Relaxed crystal structures

TlSb (C2/m), relaxed in r2SCAN+rVV10:
{"group": "C2/m", "cell": {"a": 12.651, "b": 4.065, "c": 5.167, "beta": 108.51}, "sites": [["Tl", "4i", 0.0994, 0, 0.315], ["Sb", "4i", 0.3304, 0, 0.1339]]}

GaAs (I4/mmm), relaxed in r2SCAN+rVV10:
{"group": "I4/mmm", "cell": {"a": 3.692, "c": 11.524}, "sites": [["Ga", "4e", 0, 0, 0.1504], ["As", "4e", 0, 0, 0.3797]]}

TlAs (P63mc), relaxed in r2SCAN+rVV10:
{"group": "P6_3mc", "cell": {"a": 4.395, "c": 7.228}, "sites": [["Tl", "2b", "1/3", "2/3", 0], ["As", "2b", "1/3", "2/3", 0.3746]]}

GaSb (I4/mmm), relaxed in r2SCAN+rVV10:
{"group": "I4/mmm", "cell": {"a": 4.034, "c": 11.464}, "sites": [["Ga", "4e", 0, 0, 0.1157], ["Sb", "4e", 0, 0, 0.3668]]}

TlSb (P63mc), relaxed in r2SCAN+rVV10:
{"group": "P6_3mc", "cell": {"a": 4.691, "c": 7.716}, "sites": [["Tl", "2b", "1/3", "2/3", 0], ["Sb", "2b", "1/3", "2/3", 0.3746]]}

TlAs (P-1), relaxed in r2SCAN+rVV10:
{"group": "P-1", "cell": {"a": 6.927, "b": 3.615, "c": 5.046, "alpha": 89.99, "beta": 117.49, "gamma": 78.18}, "sites": [["Tl", "2i", 0.1956, 0.8166, 0.3824], ["As", "2i", 0.3688, 0.3012, 0.983]]}
